Relaxed surfaces of ZrSnCu2 (Fm-3m)

Miller indices refer to the conventional cell with roughly a = 6.3 Å. A slab's termination, or an adsorbate's site, needn't be the most stable one. Unless it was free, the lattice is the bulk crystal's, which may come from another functional.

A (111) slab (12 Cu, 6 Sn and 6 Zr atoms), relaxed in r2SCAN:
24
Lattice="4.5293 0 0 0 7.845 0 0 0 26.0945" pbc="T T F"
Sn 0 2.596 7.728
Cu 2.265 1.266 8.377
Cu 2.265 6.554 8.403
Cu 0 5.246 8.465
Zr 2.265 4.002 9.289
Zr 0 7.786 9.329
Cu 0 2.654 10.395
Sn 2.265 1.26 11.147
Sn 0 5.28 11.199
Cu 2.265 3.906 12.042
Cu 0 0.009 12.079
Zr 0 2.615 13.047
Zr 2.265 6.538 13.047
Cu 0 5.221 14.015
Cu 2.265 1.324 14.052
Sn 2.265 3.97 14.948
Sn 0 7.795 14.895
Cu 0 2.577 15.699
Zr 2.265 1.228 16.805
Zr 0 5.289 16.766
Cu 0 7.829 17.629
Cu 2.265 3.964 17.717
Cu 2.265 6.521 17.692
Sn 0 2.634 18.367

A (111) slab with H added as an adsorbate (24 Cu, 1 H, 12 Sn and 12 Zr atoms), relaxed in r2SCAN with the first 26 atoms held:
49
Lattice="4.5293 7.845 0 -4.5293 7.845 0 0 0 26.0945" pbc="T T F"
Sn 0 2.596 6.478
Sn 0 10.441 6.478
Cu -2.265 9.111 7.127
Cu 2.265 9.111 7.127
Cu 0 5.246 7.215
Cu -2.265 6.554 7.153
Cu 2.265 6.554 7.153
Cu 0 13.091 7.215
Zr -2.265 4.002 8.039
Zr 2.265 4.002 8.039
Zr 0 7.786 8.079
Zr 0 15.631 8.079
Cu 0 2.654 9.145
Cu 0 10.499 9.145
Sn 0 5.28 9.949
Sn -2.265 9.105 9.897
Sn 2.265 9.105 9.897
Sn 0 13.125 9.949
Cu 0 0.009 10.829
Cu 0 7.854 10.829
Cu -2.265 11.751 10.792
Cu 2.265 11.751 10.792
Zr 0 2.615 11.797
Zr -2.265 6.538 11.797
Zr 2.265 6.538 11.797
Zr 0 10.46 11.797
Cu -0.008 5.237 12.765
Cu -2.252 9.157 12.801
Cu 2.261 9.158 12.768
Cu -0.005 13.061 12.767
Sn 0.001 15.635 13.637
Sn -2.265 3.977 13.681
Sn 2.241 3.98 13.682
Sn 0.007 7.792 13.693
Cu -0.001 2.581 14.443
Cu -0.037 10.463 14.438
Zr 0 5.283 15.545
Zr -2.292 9.07 15.538
Zr 2.264 9.129 15.499
Zr -0.032 13.11 15.517
Cu 4.475 7.811 16.338
Cu -2.31 6.511 16.43
Cu 2.258 3.922 16.486
Cu -2.274 3.966 16.476
Cu 2.27 6.495 16.549
Cu -0.064 7.823 16.456
Sn -0.019 2.609 17.113
H 0.658 6.454 17.125
Sn -0.004 10.448 17.112

A (111) slab with H added as an adsorbate (24 Cu, 1 H, 12 Sn and 12 Zr atoms), relaxed in r2SCAN with the first 26 atoms held:
49
Lattice="4.5293 7.845 0 -4.5293 7.845 0 0 0 26.0945" pbc="T T F"
Sn 0 2.596 6.478
Sn 0 10.441 6.478
Cu -2.265 9.111 7.127
Cu 2.265 9.111 7.127
Cu 0 5.246 7.215
Cu -2.265 6.554 7.153
Cu 2.265 6.554 7.153
Cu 0 13.091 7.215
Zr -2.265 4.002 8.039
Zr 2.265 4.002 8.039
Zr 0 7.786 8.079
Zr 0 15.631 8.079
Cu 0 2.654 9.145
Cu 0 10.499 9.145
Sn 0 5.28 9.949
Sn -2.265 9.105 9.897
Sn 2.265 9.105 9.897
Sn 0 13.125 9.949
Cu 0 0.009 10.829
Cu 0 7.854 10.829
Cu -2.265 11.751 10.792
Cu 2.265 11.751 10.792
Zr 0 2.615 11.797
Zr -2.265 6.538 11.797
Zr 2.265 6.538 11.797
Zr 0 10.46 11.797
Cu 0 5.247 12.754
Cu -2.258 9.159 12.782
Cu 2.258 9.159 12.782
Cu 0 13.054 12.784
Sn 0 15.63 13.638
Sn -2.247 3.981 13.681
Sn 2.247 3.981 13.681
Sn 0 7.798 13.699
Cu 0 2.571 14.437
Cu 0 10.49 14.436
Zr 0 5.285 15.528
Zr -2.282 9.11 15.514
Zr 2.282 9.11 15.514
Zr 0 13.124 15.539
Cu 0 15.679 16.337
Cu 0 7.84 16.434
Cu -2.27 3.952 16.485
Cu 2.27 3.952 16.485
Cu -2.266 6.508 16.494
Cu 2.266 6.508 16.494
Sn 0 2.62 17.109
Sn 0 10.447 17.112
H 0 6.414 17.209
